Relaxed structures: I4/mmm Bi2O2Se(103) on R-3m Bi2GeTe4(0001)

3 cells of Bi2O2Se(103) on 6 of Bi2GeTe4(0001), with [31-1] along [1-210]; the film is strained by +1.6% and −2.4% in the plane and +0.7% along its normal. The learned potential PET-MAD placed the film on the substrate, for up to three pairs of terminations. DFT then relaxed up to 6 Å on each side of the interface, with the rest of the substrate held and the rest of the film rigid, and the same atoms of each slab alone.

The interface (72 Bi, 12 Ge, 48 O, 24 Se and 48 Te atoms), relaxed in r2SCAN+rVV10:
204
Lattice="-8.6652 0 0 2.1663 -11.2564 0 0 0 64" pbc="T T F"
Te -4.33 -10.004 7.663
Te 0.003 -10.004 7.663
Te -6.496 -6.252 7.663
Te -2.163 -6.252 7.663
Te -4.33 -2.5 7.663
Te 0.003 -2.5 7.663
Bi -6.493 -11.255 9.406
Bi -2.161 -11.255 9.406
Bi -4.327 -7.503 9.406
Bi 0.006 -7.503 9.406
Bi -6.493 -3.751 9.406
Bi -2.161 -3.751 9.406
Te -6.497 -8.753 11.514
Te -2.164 -8.753 11.514
Te -4.331 -5.001 11.514
Te 0.002 -5.001 11.514
Te -6.497 -1.249 11.514
Te -2.164 -1.249 11.514
Ge -4.333 -10.006 13.151
Ge 0 -10.006 13.151
Ge -6.499 -6.254 13.151
Ge -2.166 -6.254 13.151
Ge -4.333 -2.501 13.151
Ge 0 -2.501 13.151
Te -4.333 -7.504 14.798
Te 0 -7.504 14.798
Te -6.499 -3.752 14.798
Te -2.166 -3.752 14.798
Te -4.333 0 14.798
Te 0 0 14.798
Bi -6.499 -8.755 16.891
Bi -2.166 -8.755 16.891
Bi -4.333 -5.003 16.891
Bi 0 -5.003 16.891
Bi -6.499 -1.251 16.891
Bi -2.166 -1.251 16.891
Te -4.333 -10.006 18.637
Te 0 -10.006 18.637
Te -6.499 -6.254 18.637
Te -2.166 -6.254 18.637
Te -4.333 -2.501 18.637
Te 0 -2.501 18.637
Te -4.333 -7.504 21.758
Te 0 -7.504 21.758
Te -6.499 -3.752 21.758
Te -2.166 -3.752 21.758
Te -4.333 0 21.758
Te 0 0 21.758
Bi -6.499 -8.755 23.504
Bi -2.166 -8.755 23.504
Bi -4.333 -5.003 23.504
Bi 0 -5.003 23.504
Bi -6.499 -1.251 23.504
Bi -2.166 -1.251 23.504
Te -4.333 -10.006 25.596
Te 0 -10.006 25.596
Te -6.499 -6.254 25.596
Te -2.166 -6.254 25.596
Te -4.333 -2.501 25.596
Te 0 -2.501 25.596
Ge -4.333 -7.504 27.243
Ge 0 -7.504 27.243
Ge -6.499 -3.752 27.243
Ge -2.166 -3.752 27.243
Ge -4.333 0 27.243
Ge 0 0 27.243
Te -2.149 -8.768 28.871
Te -6.472 -8.75 28.898
Te -4.358 -5.008 28.892
Te -0.002 -5.006 28.886
Te -6.505 -1.255 28.908
Te -2.184 -1.285 28.88
Bi -2.204 -6.28 30.945
Bi -4.34 -9.953 30.971
Bi 0.008 -10.013 30.978
Bi -6.513 -6.213 31.008
Bi -4.327 -2.529 30.969
Bi 0.057 -2.506 31.014
Te -6.456 -11.242 32.7
Te -0.048 -7.543 32.689
Te -2.161 -3.808 32.701
Te -4.303 -0.026 32.7
Te -4.35 -7.49 32.758
Te -6.498 -3.746 32.796
O 0.642 -9.468 35.323
O -0.092 -5.646 35.286
O -0.822 -1.957 35.295
Bi -1.606 -9.883 35.884
Bi -2.302 -6.109 35.857
Bi -3.1 -2.389 35.862
Se -5.027 -4.72 36.096
Se -5.785 -0.957 36.119
Se -4.362 -8.492 36.161
Bi 1.126 -7.556 36.193
Bi 0.382 -3.755 36.17
Bi -0.337 -0.047 36.177
O -1.006 -7.799 36.715
O -1.751 -4.062 36.71
O -2.476 -0.311 36.712
O -1.941 -9.914 38.088
O -2.656 -6.166 38.066
O -3.389 -2.419 38.074
Bi -4.196 -10.332 38.518
Bi -4.906 -6.583 38.528
Bi -5.642 -2.832 38.539
Se 1.521 -9.054 38.703
Se 0.808 -5.316 38.708
Se 0.074 -1.566 38.731
Bi -1.458 -7.9 39.029
Bi -2.178 -4.155 39.02
Bi -2.904 -0.412 39.025
O -3.608 -8.306 39.525
O -4.326 -4.559 39.524
O -5.048 -0.824 39.524
O -4.639 -10.46 40.887
O -5.361 -6.708 40.887
O -6.083 -2.955 40.887
Bi 1.81 -10.939 41.439
Bi 1.088 -7.187 41.439
Bi 0.366 -3.435 41.439
Se -1.129 -9.663 41.607
Se -1.852 -5.911 41.607
Se -2.574 -2.159 41.607
Bi -4.086 -8.417 41.77
Bi -4.808 -4.665 41.77
Bi -5.53 -0.912 41.77
O -6.296 -8.888 42.324
O -7.018 -5.136 42.324
O -7.74 -1.384 42.324
O 1.39 -11.055 43.718
O 0.668 -7.303 43.718
O -0.054 -3.551 43.718
Bi -1.548 -7.783 44.27
Bi -2.27 -4.031 44.27
Bi -2.992 -0.278 44.27
Se -3.765 -10.259 44.438
Se -4.487 -6.507 44.438
Se -5.21 -2.755 44.438
Bi -6.722 -9.012 44.601
Bi -7.444 -5.26 44.601
Bi -8.166 -1.508 44.601
O -0.267 -9.484 45.155
O -0.989 -5.732 45.155
O -1.711 -1.98 45.155
O -1.968 -7.899 46.549
O -2.69 -4.146 46.549
O -3.412 -0.394 46.549
Bi -4.184 -8.378 47.101
Bi -4.906 -4.626 47.101
Bi -5.628 -0.874 47.101
Se -6.401 -10.854 47.269
Se -7.123 -7.102 47.269
Se -7.845 -3.35 47.269
Bi -0.692 -9.608 47.432
Bi -1.414 -5.856 47.432
Bi -2.136 -2.103 47.432
O -2.902 -10.079 47.986
O -3.624 -6.327 47.986
O -4.347 -2.575 47.986
O -4.604 -8.494 49.38
O -5.326 -4.742 49.38
O -6.048 -0.99 49.38
Bi -6.82 -8.974 49.932
Bi -7.542 -5.222 49.932
Bi -8.264 -1.469 49.932
Se -1.094 -7.698 50.1
Se -1.816 -3.946 50.1
Se -2.538 -0.194 50.1
Bi -3.328 -10.203 50.263
Bi -4.05 -6.451 50.263
Bi -4.772 -2.699 50.263
O -5.538 -10.675 50.817
O -6.26 -6.923 50.817
O -6.983 -3.171 50.817
O 1.362 -9.07 52.167
O 0.64 -5.318 52.167
O -0.082 -1.566 52.167
Bi -0.788 -9.487 52.647
Bi -1.511 -5.734 52.647
Bi -2.233 -1.982 52.647
Se -3.74 -8.306 52.953
Se -4.462 -4.553 52.953
Se -5.184 -0.801 52.953
Bi -5.99 -10.805 53.196
Bi -6.712 -7.053 53.196
Bi -7.434 -3.301 53.196
O 0.418 -11.218 53.617
O -0.305 -7.466 53.617
O -1.027 -3.714 53.617
O -1.205 -9.567 54.986
O -1.927 -5.815 54.986
O -2.649 -2.063 54.986
Bi -3.358 -9.84 55.497
Se -6.52 -8.9 55.542
Bi -4.08 -6.088 55.497
Se -7.242 -5.148 55.542
Bi -4.803 -2.336 55.497
Se -7.964 -1.396 55.542
Bi -0.646 -7.504 55.81
Bi -1.368 -3.752 55.81
Bi -2.09 0 55.81
O -2.851 -7.933 56.367
O -3.573 -4.18 56.367
O -4.295 -0.428 56.367

The strained slab of I4/mmm Bi2O2Se(103) alone (48 Bi, 48 O and 24 Se atoms), relaxed in r2SCAN+rVV10:
120
Lattice="-8.6652 0 0 2.1663 -11.2564 0 0 0 34.56" pbc="T T F"
O 0.615 -9.474 6.715
O -0.107 -5.722 6.714
O -0.829 -1.969 6.714
Bi -1.635 -9.908 7.313
Bi -2.358 -6.156 7.313
Bi -3.079 -2.403 7.313
Se -4.317 -8.466 7.571
Bi 1.098 -7.587 7.585
Se -5.039 -4.714 7.571
Bi 0.376 -3.835 7.585
Se -5.761 -0.962 7.571
Bi -0.346 -0.083 7.585
O -1.023 -7.83 8.15
O -1.745 -4.078 8.15
O -2.467 -0.325 8.15
O -1.932 -9.931 9.505
O -2.655 -6.179 9.505
O -3.377 -2.427 9.505
Bi -4.203 -10.354 9.954
Bi -4.925 -6.602 9.954
Bi -5.647 -2.85 9.954
Se 1.535 -9.05 10.146
Se 0.813 -5.298 10.146
Se 0.091 -1.546 10.146
Bi -1.459 -7.924 10.458
Bi -2.181 -4.171 10.458
Bi -2.904 -0.419 10.458
O -3.602 -8.323 10.961
O -4.324 -4.571 10.961
O -5.046 -0.819 10.961
O -4.638 -10.471 12.317
O -5.36 -6.718 12.317
O -6.082 -2.966 12.317
Bi 1.811 -10.95 12.868
Bi 1.089 -7.198 12.868
Bi 0.367 -3.446 12.868
Se -1.128 -9.674 13.036
Se -1.85 -5.922 13.036
Se -2.572 -2.17 13.036
Bi -4.085 -8.428 13.199
Bi -4.807 -4.676 13.199
Bi -5.529 -0.923 13.199
O -6.295 -8.899 13.753
O -7.017 -5.147 13.753
O -7.739 -1.395 13.753
O 1.391 -11.066 15.148
O 0.669 -7.314 15.148
O -0.053 -3.562 15.148
Bi -1.547 -7.794 15.699
Bi -2.269 -4.042 15.699
Bi -2.991 -0.289 15.699
Se -3.764 -10.27 15.867
Se -4.486 -6.518 15.867
Se -5.208 -2.765 15.867
Bi -6.72 -9.023 16.03
Bi -7.442 -5.271 16.03
Bi -8.165 -1.519 16.03
O -0.265 -9.495 16.584
O -0.987 -5.743 16.584
O -1.71 -1.99 16.584
O -1.967 -7.91 17.979
O -2.689 -4.157 17.979
O -3.411 -0.405 17.979
Bi -4.183 -8.389 18.53
Bi -4.905 -4.637 18.53
Bi -5.627 -0.885 18.53
Se -6.4 -10.865 18.698
Se -7.122 -7.113 18.698
Se -7.844 -3.361 18.698
Bi -0.691 -9.619 18.861
Bi -1.413 -5.867 18.861
Bi -2.135 -2.114 18.861
O -2.901 -10.09 19.415
O -3.623 -6.338 19.415
O -4.345 -2.586 19.415
O -4.602 -8.505 20.81
O -5.324 -4.753 20.81
O -6.047 -1.001 20.81
Bi -6.819 -8.985 21.361
Bi -7.541 -5.232 21.361
Bi -8.263 -1.48 21.361
Se -1.093 -7.709 21.529
Se -1.815 -3.957 21.529
Se -2.537 -0.204 21.529
Bi -3.327 -10.214 21.692
Bi -4.049 -6.462 21.692
Bi -4.771 -2.71 21.692
O -5.537 -10.686 22.246
O -6.259 -6.934 22.246
O -6.981 -3.182 22.246
O 1.363 -9.081 23.597
O 0.641 -5.329 23.597
O -0.081 -1.577 23.597
Bi -0.787 -9.498 24.077
Bi -1.509 -5.745 24.077
Bi -2.231 -1.993 24.077
Se -3.739 -8.316 24.382
Se -4.461 -4.564 24.382
Se -5.183 -0.812 24.382
Bi -5.989 -10.816 24.625
Bi -6.711 -7.064 24.625
Bi -7.433 -3.312 24.625
O 0.419 -11.229 25.046
O -0.303 -7.477 25.046
O -1.026 -3.725 25.046
O -1.203 -9.578 26.416
O -1.926 -5.826 26.416
O -2.648 -2.074 26.416
Bi -3.357 -9.851 26.926
Bi -4.079 -6.099 26.926
Bi -4.801 -2.347 26.926
Se -6.518 -8.911 26.972
Se -7.24 -5.159 26.972
Se -7.963 -1.407 26.972
Bi -0.645 -7.515 27.239
Bi -1.367 -3.763 27.239
Bi -2.089 -0.011 27.239
O -2.85 -7.944 27.796
O -3.572 -4.191 27.796
O -4.294 -0.439 27.796
